Relaxed structures from a DFT study of interstitial F at the Σ3 (112)[1-10] symmetric tilt grain boundary in L12 Al3Sc

They can include metastable forms and reference structures, such as a clean host or a free molecule. Learned potentials proposed many of the starting structures, and made any amorphous part.

A periodic cell (Al180FSc60), relaxed in r2SCAN with the first 40 atoms held:
241
Lattice="11.5587 7.0782 0 -11.5587 7.0782 0 0 0 25.6101" pbc="T T T"
Sc 0 2.244 0.125
Sc 0 9.322 0.125
Al -7.167 4.613 0.354
Al -4.392 4.613 0.354
Al 4.392 4.613 0.354
Al 7.167 4.613 0.354
Al -1.486 4.699 0.416
Al 1.485 4.699 0.416
Al -1.486 11.777 0.416
Al 1.485 11.777 0.416
Sc -2.957 2.21 0.86
Sc 2.957 2.21 0.86
Al -5.78 9.195 0.866
Al 5.779 9.195 0.866
Sc -2.957 9.288 0.86
Sc 2.957 9.288 0.86
Al -10.169 7.025 1.826
Al -1.39 7.025 1.826
Al 1.39 7.025 1.826
Al 10.169 7.025 1.826
Al -7.186 6.944 1.862
Al -4.374 6.944 1.862
Al 4.373 6.943 1.862
Al 7.185 6.943 1.862
Al -5.78 4.835 23.697
Sc -2.883 4.805 23.654
Sc 2.883 4.805 23.654
Al 5.779 4.835 23.697
Sc -2.883 11.883 23.654
Sc 2.883 11.883 23.654
Al 0 4.733 23.753
Al 0 11.811 23.753
Al -9.997 7.127 24.718
Al -1.562 7.127 24.718
Al 1.562 7.127 24.718
Al 9.997 7.127 24.718
Al -7.208 7.172 24.718
Al -4.351 7.172 24.718
Al 4.351 7.172 24.718
Al 7.208 7.172 24.718
Al -2.9 4.574 2.743
Al 2.901 4.575 2.742
Al -2.899 11.654 2.743
Al 2.903 11.652 2.742
Sc -5.778 4.564 2.775
Sc 0.001 4.619 2.776
Sc 5.78 4.568 2.778
Sc 0.001 11.697 2.776
Al -1.422 2.223 3.404
Al 1.422 2.224 3.405
Al -1.421 9.301 3.404
Al 1.424 9.302 3.405
Al -7.221 9.283 3.466
Al -4.336 9.285 3.467
Al 4.338 9.28 3.469
Al 7.223 9.282 3.471
Al -5.779 6.968 4.348
Al 0.003 6.987 4.346
Al 0.001 14.065 4.346
Sc -8.673 6.971 4.351
Sc -2.883 6.973 4.351
Sc 2.886 6.97 4.356
Al 5.78 6.966 4.357
Sc 8.676 6.972 4.357
Al -7.221 4.617 5.224
Al -4.333 4.617 5.222
Al -1.442 4.628 5.215
Al 1.446 4.626 5.215
Al 4.335 4.619 5.226
Al 7.228 4.619 5.224
Al -1.442 11.705 5.216
Al 1.446 11.705 5.214
Al -2.88 2.26 5.979
Sc 0 2.263 5.969
Al 2.885 2.262 5.982
Sc -5.777 9.326 5.993
Al -2.881 9.34 5.981
Sc 0.003 9.341 5.969
Al 2.884 9.338 5.981
Sc 5.781 9.32 6.002
Al -7.227 6.966 6.845
Al -4.328 6.966 6.846
Al -10.114 6.976 6.854
Al -1.44 6.978 6.853
Al 1.443 6.976 6.858
Al 4.327 6.964 6.863
Al 7.236 6.964 6.864
Al 10.121 6.977 6.858
Sc -2.89 4.621 7.745
Al 0 4.623 7.736
Al 5.781 4.617 7.739
Al 0.004 11.701 7.735
Sc 2.896 11.698 7.745
Al -5.777 4.6 7.755
Sc 2.888 4.621 7.751
Sc -2.883 11.701 7.751
Al -1.429 2.252 8.469
Al 1.435 2.257 8.47
Al -7.224 9.325 8.47
Al -4.331 9.326 8.472
Al -1.431 9.335 8.469
Al 1.434 9.331 8.469
Al 4.324 9.3 8.474
Al 7.238 9.301 8.476
Sc -5.778 6.983 9.314
Al -8.653 6.973 9.359
Al -2.901 6.975 9.359
Sc -0.012 6.989 9.377
Al 2.897 6.961 9.406
Sc 5.781 6.973 9.361
Al 8.667 6.963 9.407
Sc 0.017 14.067 9.377
Al -1.478 4.701 10.338
Al 1.485 11.777 10.34
Al 4.346 4.631 10.441
Al 7.22 4.632 10.446
Al -7.227 4.729 10.437
Al -4.325 4.729 10.438
Al 1.492 4.702 10.359
Al -1.487 11.78 10.361
Sc 2.881 2.269 10.849
Sc -2.877 9.348 10.847
Al 5.783 9.593 10.841
Sc -2.861 2.304 10.854
Al 0.012 2.358 10.936
Al -5.778 9.323 10.899
Al -0.009 9.438 10.936
Sc 2.867 9.38 10.854
F 5.781 7.082 11.6
Al -9.98 7.019 11.905
Al -7.198 6.99 11.913
Al -4.359 6.989 11.912
Al -1.574 7.017 11.904
Al 1.364 7.069 11.894
Al 10.198 7.066 11.893
Al 3.999 6.969 12.044
Al 7.565 6.973 12.043
Sc -0.014 4.807 12.919
Sc 0.02 11.885 12.921
Al -1.482 2.368 13.232
Al 1.484 2.359 13.224
Al -1.478 9.437 13.222
Al 1.488 9.447 13.233
Al -7.171 9.518 13.17
Al -4.383 9.519 13.169
Al 4.386 9.491 13.162
Al 7.177 9.488 13.161
Sc -2.967 4.847 13.659
Sc 2.954 4.833 13.697
Al -5.779 4.935 13.674
Sc -2.951 11.913 13.693
Sc 2.968 11.925 13.661
Al 5.78 4.882 13.799
Al -10.168 7.107 14.626
Al -1.386 7.108 14.625
Al 1.395 7.11 14.632
Al 10.168 7.111 14.631
Al -7.184 7.191 14.671
Al -4.372 7.191 14.67
Al 4.366 7.178 14.714
Al 7.197 7.177 14.713
Sc 0.002 2.443 15.591
Al -2.901 2.486 15.559
Al 2.898 2.483 15.559
Sc 0 9.521 15.591
Sc -5.778 9.569 15.6
Al -2.896 9.562 15.557
Al 2.903 9.565 15.561
Sc 5.78 9.568 15.586
Al -1.426 4.839 16.214
Al 1.419 4.841 16.229
Al -1.417 11.918 16.227
Al 1.428 11.919 16.215
Al 4.329 4.847 16.314
Al 7.233 4.848 16.312
Al -7.222 4.858 16.281
Al -4.335 4.859 16.279
Al 0.002 0.081 17.161
Sc -8.674 7.174 17.169
Al -5.779 7.18 17.167
Sc -2.884 7.176 17.166
Al -0.002 7.159 17.16
Sc 2.88 7.174 17.18
Al 5.781 7.178 17.184
Sc 8.679 7.176 17.179
Al -1.446 2.446 18.032
Al 1.443 2.442 18.035
Al -7.227 9.531 18.044
Al -4.333 9.531 18.045
Al -1.444 9.523 18.033
Al 1.445 9.523 18.033
Al 4.334 9.534 18.041
Al 7.224 9.534 18.042
Sc -5.779 4.833 18.808
Al -2.883 4.813 18.796
Sc -0.002 4.811 18.785
Al 2.878 4.815 18.808
Sc 5.78 4.829 18.828
Al -2.878 11.892 18.807
Sc 0.003 11.888 18.785
Al 2.883 11.892 18.796
Al -10.119 7.181 19.678
Al -7.231 7.194 19.671
Al -4.327 7.195 19.67
Al -1.44 7.183 19.677
Al 1.437 7.182 19.681
Al 4.325 7.196 19.677
Al 7.234 7.196 19.677
Al 10.121 7.183 19.68
Sc -2.894 2.465 20.575
Al 0 2.455 20.558
Sc 2.892 2.463 20.575
Sc -2.893 9.542 20.574
Al 0 9.533 20.558
Sc 2.893 9.543 20.575
Al -5.78 9.559 20.567
Al 5.779 9.562 20.56
Al -1.432 4.83 21.286
Al 1.43 4.83 21.288
Al -7.228 4.854 21.281
Al -4.329 4.855 21.279
Al 4.329 4.853 21.287
Al 7.231 4.854 21.285
Al -1.43 11.907 21.288
Al 1.432 11.909 21.286
Sc -5.779 7.204 22.145
Sc 5.78 7.206 22.145
Sc 0.001 0.095 22.214
Al -8.655 7.2 22.193
Al -2.903 7.2 22.192
Sc -0.001 7.174 22.214
Al 2.902 7.201 22.194
Al 8.656 7.202 22.193
Al -1.494 2.382 23.181
Al 1.493 2.382 23.182
Al -1.495 9.461 23.181
Al 1.493 9.46 23.182
Al -7.201 9.494 23.291
Al -4.36 9.495 23.291
Al 4.359 9.494 23.295
Al 7.198 9.495 23.293

A periodic cell (Al180FSc60), relaxed in r2SCAN with the first 40 atoms held:
241
Lattice="11.5587 7.0782 0 -11.5587 7.0782 0 0 0 25.6101" pbc="T T T"
Sc 0 2.244 0.125
Sc 0 9.322 0.125
Al -7.167 4.613 0.354
Al -4.392 4.613 0.354
Al 4.392 4.613 0.354
Al 7.167 4.613 0.354
Al -1.486 4.699 0.416
Al 1.485 4.699 0.416
Al -1.486 11.777 0.416
Al 1.485 11.777 0.416
Sc -2.957 2.21 0.86
Sc 2.957 2.21 0.86
Al -5.78 9.195 0.866
Al 5.779 9.195 0.866
Sc -2.957 9.288 0.86
Sc 2.957 9.288 0.86
Al -10.169 7.025 1.826
Al -1.39 7.025 1.826
Al 1.39 7.025 1.826
Al 10.169 7.025 1.826
Al -7.186 6.944 1.862
Al -4.374 6.944 1.862
Al 4.373 6.943 1.862
Al 7.185 6.943 1.862
Al -5.78 4.835 23.697
Sc -2.883 4.805 23.654
Sc 2.883 4.805 23.654
Al 5.779 4.835 23.697
Sc -2.883 11.883 23.654
Sc 2.883 11.883 23.654
Al 0 4.733 23.753
Al 0 11.811 23.753
Al -9.997 7.127 24.718
Al -1.562 7.127 24.718
Al 1.562 7.127 24.718
Al 9.997 7.127 24.718
Al -7.208 7.172 24.718
Al -4.351 7.172 24.718
Al 4.351 7.172 24.718
Al 7.208 7.172 24.718
Al -2.9 4.562 2.744
Al 2.898 4.567 2.736
Al -2.896 11.645 2.738
Al 2.902 11.64 2.743
Sc -5.779 4.551 2.773
Sc 0.001 4.61 2.778
Sc 5.78 4.556 2.763
Sc 0.002 11.688 2.778
Al -1.424 2.212 3.411
Al 1.424 2.214 3.413
Al -1.423 9.291 3.412
Al 1.424 9.291 3.412
Al -7.224 9.271 3.464
Al -4.332 9.272 3.466
Al 4.338 9.267 3.476
Al 7.223 9.268 3.477
Al -5.779 6.943 4.346
Al 0.004 6.972 4.349
Al 5.78 6.938 4.365
Sc -8.675 6.952 4.354
Sc -2.882 6.954 4.355
Sc 2.886 6.954 4.36
Sc 8.676 6.955 4.361
Al 0 14.05 4.35
Al -7.221 4.592 5.226
Al -4.333 4.593 5.224
Al -1.447 4.605 5.217
Al 1.446 4.609 5.225
Al 4.321 4.583 5.199
Al 7.243 4.583 5.199
Al -1.443 11.687 5.226
Al 1.451 11.683 5.217
Al -2.883 2.237 5.989
Sc -0.005 2.242 5.976
Al 2.881 2.236 5.989
Sc -5.778 9.278 5.974
Al -2.877 9.313 5.989
Sc 0.007 9.32 5.976
Al 2.887 9.316 5.991
Sc 5.781 9.287 6.009
Al -10.121 6.947 6.861
Al -7.234 6.936 6.851
Al -4.321 6.937 6.851
Al -1.432 6.948 6.862
Al 4.326 6.931 6.881
Al 7.237 6.932 6.881
Al 1.449 6.951 6.876
Al 10.114 6.953 6.877
Al 5.781 4.568 7.55
Al -5.777 4.558 7.741
Al -0.002 4.608 7.733
Al 0.008 11.685 7.735
Sc -2.894 4.59 7.758
Sc 2.899 4.591 7.785
Sc -2.893 11.671 7.786
Sc 2.899 11.668 7.759
Al -1.431 2.233 8.483
Al 1.432 2.224 8.463
Al -7.211 9.296 8.478
Al -4.344 9.296 8.478
Al -1.426 9.303 8.464
Al 1.437 9.313 8.484
Al 4.329 9.266 8.482
Al 7.234 9.267 8.483
Sc -5.778 6.905 9.307
Al -8.652 6.937 9.367
Al -2.901 6.938 9.369
Al 2.905 6.935 9.423
Sc 5.783 6.885 9.383
Al 8.66 6.937 9.423
Sc -0.004 6.974 9.402
Sc 0.01 14.052 9.403
Al 1.367 4.642 10.304
F 5.782 4.816 10.336
Al -1.359 11.721 10.304
Al -1.504 4.694 10.381
Al 1.511 11.771 10.383
Al -7.196 4.653 10.466
Al -4.356 4.653 10.466
Sc 2.847 2.239 10.834
Sc -2.842 9.32 10.835
Sc -2.877 2.289 10.859
Al 4.011 4.721 10.895
Al 7.556 4.726 10.889
Al -5.779 9.151 10.906
Al 5.782 9.328 10.889
Sc 2.884 9.364 10.861
Al -0.02 2.317 10.962
Al 0.025 9.396 10.963
Al -10.008 7.028 11.923
Al -7.226 6.967 11.914
Al -4.329 6.967 11.913
Al -1.548 7.029 11.922
Al 1.559 7.022 11.91
Al 10.007 7.022 11.909
Al 4.33 7.1 12.012
Al 7.236 7.099 12.009
Sc 0.006 4.836 12.934
Sc 0 11.915 12.936
Al -7.163 9.615 13.114
Al -4.393 9.615 13.113
Al -1.482 2.39 13.232
Al 1.49 2.391 13.227
Al -1.484 9.468 13.226
Al 1.488 9.468 13.233
Al 4.402 9.586 13.175
Al 7.163 9.587 13.175
Sc -2.954 4.888 13.671
Sc 2.962 4.901 13.724
Al -5.777 5.003 13.689
Al 5.781 5.019 13.738
Sc -2.96 11.98 13.72
Sc 2.957 11.964 13.67
Al -10.17 7.149 14.637
Al -1.384 7.151 14.637
Al 1.387 7.152 14.644
Al 10.175 7.153 14.642
Al -7.184 7.249 14.663
Al -4.371 7.25 14.662
Al 4.372 7.258 14.724
Al 7.19 7.259 14.722
Al -2.905 9.606 15.549
Al -2.898 2.531 15.565
Sc 0.005 2.485 15.592
Al 2.907 2.527 15.551
Sc -5.778 9.627 15.567
Sc -0.004 9.562 15.592
Al 2.899 9.608 15.567
Sc 5.781 9.636 15.606
Al -1.42 4.88 16.223
Al 1.423 4.88 16.238
Al -1.421 11.957 16.238
Al 1.422 11.959 16.221
Al -7.223 4.909 16.284
Al -4.333 4.911 16.282
Al 4.336 4.896 16.309
Al 7.226 4.897 16.308
Al 0.003 0.117 17.165
Sc -8.673 7.213 17.164
Al -5.778 7.223 17.163
Sc -2.885 7.215 17.163
Al -0.003 7.195 17.166
Sc 2.88 7.212 17.186
Al 5.781 7.223 17.185
Sc 8.68 7.214 17.183
Al -1.441 2.478 18.038
Al 1.447 2.475 18.037
Al -7.223 9.566 18.036
Al -4.336 9.567 18.037
Al -1.447 9.555 18.035
Al 1.441 9.554 18.039
Al 4.332 9.568 18.05
Al 7.227 9.568 18.051
Al -2.881 4.844 18.798
Sc 0 4.839 18.79
Al 2.881 4.842 18.806
Sc -5.779 4.862 18.809
Sc 5.78 4.861 18.821
Al -2.88 11.92 18.806
Sc 0.002 11.918 18.79
Al 2.882 11.924 18.799
Al -10.116 7.206 19.68
Al -7.229 7.221 19.667
Al -4.329 7.222 19.667
Al -1.442 7.207 19.679
Al 1.435 7.206 19.685
Al 4.326 7.22 19.68
Al 7.234 7.22 19.68
Al 10.123 7.207 19.684
Sc -2.892 2.483 20.58
Al 0.002 2.474 20.562
Sc 2.895 2.482 20.578
Al -5.779 9.578 20.561
Sc -2.895 9.56 20.577
Al -0.002 9.551 20.561
Sc 2.891 9.561 20.58
Al 5.78 9.581 20.567
Al -1.432 4.847 21.287
Al 1.431 4.846 21.288
Al -7.229 4.874 21.279
Al -4.328 4.874 21.278
Al 4.33 4.87 21.284
Al 7.23 4.871 21.282
Al -1.431 11.924 21.289
Al 1.432 11.926 21.287
Sc -5.778 7.217 22.144
Sc 5.78 7.216 22.148
Sc 0.001 0.105 22.216
Al -8.655 7.21 22.195
Al -2.903 7.21 22.194
Sc -0.001 7.184 22.216
Al 2.902 7.21 22.197
Al 8.656 7.21 22.196
Al -1.494 2.387 23.186
Al 1.494 2.387 23.185
Al -1.495 9.465 23.183
Al 1.493 9.464 23.187
Al -7.2 9.498 23.297
Al -4.36 9.499 23.295
Al 4.358 9.497 23.302
Al 7.199 9.499 23.299

A periodic cell (Al180FSc60), relaxed in r2SCAN with the first 40 atoms held:
241
Lattice="11.5587 7.0782 0 -11.5587 7.0782 0 0 0 25.6101" pbc="T T T"
Sc 0 2.244 0.125
Sc 0 9.322 0.125
Al -7.167 4.613 0.354
Al -4.392 4.613 0.354
Al 4.392 4.613 0.354
Al 7.167 4.613 0.354
Al -1.486 4.699 0.416
Al 1.485 4.699 0.416
Al -1.486 11.777 0.416
Al 1.485 11.777 0.416
Sc -2.957 2.21 0.86
Sc 2.957 2.21 0.86
Al -5.78 9.195 0.866
Al 5.779 9.195 0.866
Sc -2.957 9.288 0.86
Sc 2.957 9.288 0.86
Al -10.169 7.025 1.826
Al -1.39 7.025 1.826
Al 1.39 7.025 1.826
Al 10.169 7.025 1.826
Al -7.186 6.944 1.862
Al -4.374 6.944 1.862
Al 4.373 6.943 1.862
Al 7.185 6.943 1.862
Al -5.78 4.835 23.697
Sc -2.883 4.805 23.654
Sc 2.883 4.805 23.654
Al 5.779 4.835 23.697
Sc -2.883 11.883 23.654
Sc 2.883 11.883 23.654
Al 0 4.733 23.753
Al 0 11.811 23.753
Al -9.997 7.127 24.718
Al -1.562 7.127 24.718
Al 1.562 7.127 24.718
Al 9.997 7.127 24.718
Al -7.208 7.172 24.718
Al -4.351 7.172 24.718
Al 4.351 7.172 24.718
Al 7.208 7.172 24.718
Al -2.899 4.569 2.743
Al 2.901 4.569 2.743
Al -2.9 11.647 2.743
Al 2.902 11.647 2.742
Sc -5.779 4.56 2.776
Sc 0.001 4.614 2.777
Sc 5.779 4.56 2.776
Sc 0.001 11.692 2.776
Al -1.423 2.218 3.407
Al 1.423 2.219 3.408
Al -1.422 9.295 3.407
Al 1.423 9.297 3.408
Al -7.222 9.276 3.469
Al -4.335 9.277 3.47
Al 4.336 9.276 3.468
Al 7.223 9.277 3.47
Al 0.001 6.978 4.349
Al 0.001 14.057 4.348
Sc -8.674 6.962 4.354
Al -5.779 6.957 4.352
Sc -2.882 6.962 4.355
Sc 2.885 6.961 4.354
Al 5.78 6.958 4.352
Sc 8.676 6.963 4.354
Al -7.224 4.606 5.224
Al -4.331 4.606 5.223
Al -1.442 4.617 5.22
Al 1.446 4.617 5.219
Al 4.335 4.606 5.224
Al 7.228 4.607 5.223
Al -1.443 11.696 5.218
Al 1.446 11.695 5.217
Al -2.88 2.247 5.982
Al 2.883 2.249 5.983
Sc 0.001 2.252 5.971
Sc -5.776 9.31 5.995
Al -2.879 9.326 5.982
Sc 0.001 9.33 5.97
Al 2.882 9.327 5.983
Sc 5.779 9.31 5.995
Al -7.23 6.947 6.853
Al -4.326 6.947 6.855
Al 4.328 6.947 6.855
Al 7.233 6.947 6.854
Al -10.118 6.96 6.863
Al -1.437 6.961 6.866
Al 1.441 6.96 6.865
Al 10.121 6.961 6.863
Al -5.779 4.583 7.747
Al 0.002 4.61 7.743
Al 5.783 4.583 7.747
Al 0.001 11.69 7.74
Sc -2.894 4.601 7.756
Sc 2.898 4.601 7.756
Sc -2.891 11.68 7.755
Sc 2.894 11.68 7.755
Al -1.431 2.236 8.471
Al 1.435 2.237 8.472
Al -7.225 9.29 8.463
Al -4.325 9.29 8.465
Al -1.429 9.313 8.471
Al 1.433 9.314 8.472
Al 4.327 9.29 8.464
Al 7.227 9.29 8.465
Sc -5.779 6.941 9.328
Sc 5.781 6.941 9.328
Al -8.654 6.945 9.373
Al -2.902 6.947 9.375
Al 2.905 6.946 9.375
Al 8.657 6.945 9.374
Sc 0.001 6.969 9.405
Sc 0.001 14.05 9.398
Al -1.501 4.682 10.356
Al 1.506 4.681 10.357
Al -1.49 11.763 10.357
Al 1.494 11.763 10.355
Al -7.198 4.652 10.467
Al -4.36 4.655 10.478
Al 4.364 4.654 10.482
Al 7.203 4.653 10.471
Sc -2.89 2.261 10.836
Sc 2.893 2.26 10.836
Sc -2.879 9.342 10.842
Sc 2.881 9.343 10.843
Al 0.001 2.332 10.942
Al -5.771 9.311 10.882
Al 5.773 9.312 10.883
Al 0.001 9.412 10.939
Al -9.993 7.021 11.903
Al -7.206 6.973 11.907
Al -4.356 6.976 11.904
Al -1.559 7.009 11.908
Al 1.561 7.011 11.909
Al 4.358 6.979 11.906
Al 7.207 6.971 11.907
Al 9.996 7.019 11.903
Sc 0.002 4.785 12.881
Sc 0.003 11.901 12.904
Al -7.15 9.526 13.146
Al 7.152 9.523 13.147
Al -1.513 2.356 13.206
Al 1.517 2.357 13.207
Al -4.386 9.539 13.154
Al -1.479 9.455 13.211
Al 1.484 9.455 13.213
Al 4.389 9.541 13.155
Sc -3.01 4.87 13.619
Sc 3.011 4.874 13.622
Al -5.797 4.96 13.654
Al 5.8 4.96 13.653
Sc -2.949 11.938 13.662
Sc 2.952 11.938 13.664
Al -10.171 7.103 14.619
Al 10.176 7.102 14.619
Al -1.437 7.16 14.624
Al 1.439 7.159 14.626
Al -7.193 7.206 14.66
Al -4.395 7.215 14.66
Al 4.399 7.217 14.659
Al 7.197 7.205 14.661
F -0.003 4.539 15.201
Al -2.906 2.523 15.534
Al 2.908 2.522 15.536
Al -2.9 9.579 15.543
Al 2.903 9.579 15.544
Sc 0 2.389 15.569
Sc 0.001 9.525 15.581
Sc -5.778 9.595 15.578
Sc 5.781 9.595 15.578
Al -1.425 11.921 16.217
Al 1.427 11.924 16.217
Al -1.576 4.831 16.349
Al 1.576 4.835 16.347
Al -7.233 4.875 16.276
Al -4.377 4.889 16.271
Al 4.379 4.889 16.273
Al 7.235 4.877 16.276
Al 0.001 7.145 17.149
Al 0.001 0.077 17.166
Sc -8.684 7.197 17.157
Al -5.793 7.201 17.161
Sc -2.895 7.193 17.161
Sc 2.896 7.192 17.161
Al 5.795 7.202 17.16
Sc 8.686 7.197 17.155
Al -1.445 2.475 18.017
Al 1.443 2.474 18.019
Al -4.335 9.549 18.033
Al -1.444 9.529 18.026
Al 1.444 9.528 18.027
Al -7.232 9.559 18.027
Al 4.334 9.55 18.032
Al 7.232 9.56 18.027
Sc -5.795 4.847 18.811
Al -2.907 4.84 18.83
Sc 0.001 4.827 18.838
Al 2.906 4.841 18.83
Sc 5.795 4.847 18.81
Al -2.877 11.903 18.789
Sc 0.001 11.895 18.782
Al 2.877 11.904 18.79
Al -10.121 7.187 19.676
Al -7.239 7.211 19.664
Al -4.335 7.209 19.669
Al -1.44 7.2 19.68
Al 1.44 7.199 19.68
Al 4.337 7.209 19.668
Al 7.239 7.211 19.663
Al 10.12 7.189 19.676
Sc -2.891 2.475 20.57
Al 0 2.458 20.558
Sc 2.89 2.475 20.569
Sc -2.894 9.549 20.57
Al 0 9.54 20.555
Sc 2.893 9.549 20.57
Al -5.779 9.571 20.559
Al 5.779 9.571 20.559
Al -1.435 4.836 21.298
Al 1.434 4.838 21.298
Al -7.233 4.864 21.279
Al -4.338 4.861 21.284
Al 4.338 4.861 21.284
Al 7.235 4.864 21.276
Al -1.432 11.915 21.284
Al 1.431 11.916 21.284
Sc -5.783 7.212 22.143
Sc 5.784 7.212 22.143
Sc 0 0.1 22.212
Al -8.657 7.206 22.193
Al -2.906 7.205 22.192
Sc 0 7.178 22.214
Al 2.905 7.204 22.191
Al 8.657 7.206 22.192
Al -1.495 2.384 23.181
Al 1.493 2.385 23.181
Al -1.497 9.461 23.182
Al 1.495 9.461 23.182
Al -7.201 9.495 23.297
Al -4.36 9.497 23.288
Al 4.358 9.495 23.289
Al 7.199 9.496 23.296
